Relaxed structures: F-43m CuI(110) on I-42d CdSnP2(110)

2 cells of CuI(110) on 1 of CdSnP2(110), with [1-1-2] along [1-11]; the film is strained by −1.2% and −3.4% in the plane and +2.7% along its normal. The learned potential PET-MAD placed the film on the substrate, for up to three pairs of terminations. DFT then relaxed up to 6 Å on each side of the interface, with the rest of the substrate held and the rest of the film rigid, and the same atoms of each slab alone.

The interface (11 Cd, 18 Cu, 18 I, 22 P and 11 Sn atoms), relaxed in r2SCAN+rVV10:
80
Lattice="7.1345 0 0 -2.2365 6.7749 0 0 0 56" pbc="T T F"
P 2.388 6.079 7.494
P -0.136 2.598 7.767
Sn 6.722 0.167 8.291
Cd 2.161 3.69 8.268
Cd 1.385 6.757 9.804
Sn 5.981 3.425 9.92
P -1.054 5.945 9.915
P 3.621 2.551 10.002
P 0.04 2.584 11.997
P 2.462 5.911 12.029
Cd 7.121 0.014 12.063
Sn 2.427 3.386 12.052
Sn 3.567 0 14.121
P 3.601 2.514 14.088
Cd -1.118 3.388 14.121
P -1.046 5.955 14.154
Sn 0 0 16.211
P 0.034 2.514 16.244
Cd 2.449 3.388 16.211
P 2.521 5.955 16.178
Cd 3.567 0 18.301
P 3.64 2.567 18.334
Sn -1.118 3.388 18.301
P -1.084 5.902 18.268
Cd 0 0 20.391
P 0.072 2.567 20.358
Sn 2.449 3.388 20.391
P 2.483 5.902 20.424
P 3.601 2.514 22.448
Sn 3.567 0 22.481
Cd -1.118 3.388 22.481
P -1.046 5.955 22.514
P 2.512 5.957 24.548
Sn 7.126 0.004 24.557
P 0.014 2.521 24.624
Cd 2.429 3.39 24.55
P -1.053 5.9 26.588
P 3.612 2.539 26.678
Sn 5.983 3.39 26.694
Cd 1.365 6.741 26.72
Cd 6.965 0.051 28.505
Sn 2.299 3.607 28.525
P 0.001 2.591 28.809
P 2.399 6.012 28.921
Cu -0.97 3.352 30.625
Cu 1.382 6.589 30.763
I 3.632 2.488 30.953
I -1.117 5.932 31.031
I -0.037 2.581 33.021
Cu 7.073 0.015 33.142
Cu 2.418 3.373 33.059
I 2.414 5.948 33.095
I 3.538 2.567 35.241
Cu 5.991 3.369 35.216
Cu 1.284 6.77 35.249
I -1.148 5.946 35.272
I -0.037 2.568 37.412
Cu 2.402 3.385 37.411
I 2.412 5.956 37.412
Cu 4.851 6.772 37.411
I 3.53 2.568 39.585
Cu 5.969 3.385 39.585
I -1.155 5.956 39.585
Cu 1.284 6.772 39.585
I -0.037 2.568 41.758
Cu 2.402 3.385 41.758
I 2.412 5.956 41.758
Cu 4.851 6.772 41.758
I 3.561 2.55 43.902
I -1.125 5.937 43.902
Cu 6.005 3.362 43.98
Cu 1.32 6.75 43.98
I 0.062 2.507 46.065
I 2.511 5.895 46.065
Cu 2.651 3.22 46.236
Cu -2.035 6.607 46.236
Cu 2.882 0.449 47.23
Cu 5.331 3.837 47.23
I 3.548 2.548 48.507
I -1.138 5.935 48.507

The strained slab of F-43m CuI(110) alone (18 Cu and 18 I atoms), relaxed in r2SCAN+rVV10:
36
Lattice="7.1345 0 0 -2.2365 6.7749 0 0 0 32" pbc="T T F"
I 3.544 2.584 7.085
I -1.141 5.972 7.085
Cu 2.903 0.471 8.338
Cu 5.352 3.859 8.338
Cu 2.613 3.223 9.359
Cu -2.072 6.61 9.359
I 0.044 2.508 9.512
I 2.493 5.896 9.512
Cu 6.001 3.362 11.613
Cu 1.315 6.749 11.613
I 3.553 2.552 11.671
I -1.133 5.94 11.671
I -0.04 2.568 13.826
Cu 2.399 3.384 13.826
I 2.409 5.955 13.826
Cu 4.848 6.771 13.826
I 3.527 2.568 16
Cu 5.967 3.384 16
I -1.158 5.955 16
Cu 1.281 6.771 16
I -0.04 2.568 18.173
Cu 2.399 3.384 18.173
I 2.409 5.955 18.173
Cu 4.848 6.771 18.173
I 3.558 2.549 20.317
I -1.128 5.937 20.317
Cu 6.003 3.362 20.395
Cu 1.317 6.749 20.395
I 0.06 2.507 22.48
I 2.509 5.894 22.48
Cu 2.648 3.219 22.651
Cu -2.037 6.606 22.651
Cu 2.879 0.449 23.645
Cu 5.328 3.836 23.645
I 3.545 2.547 24.922
I -1.141 5.935 24.922
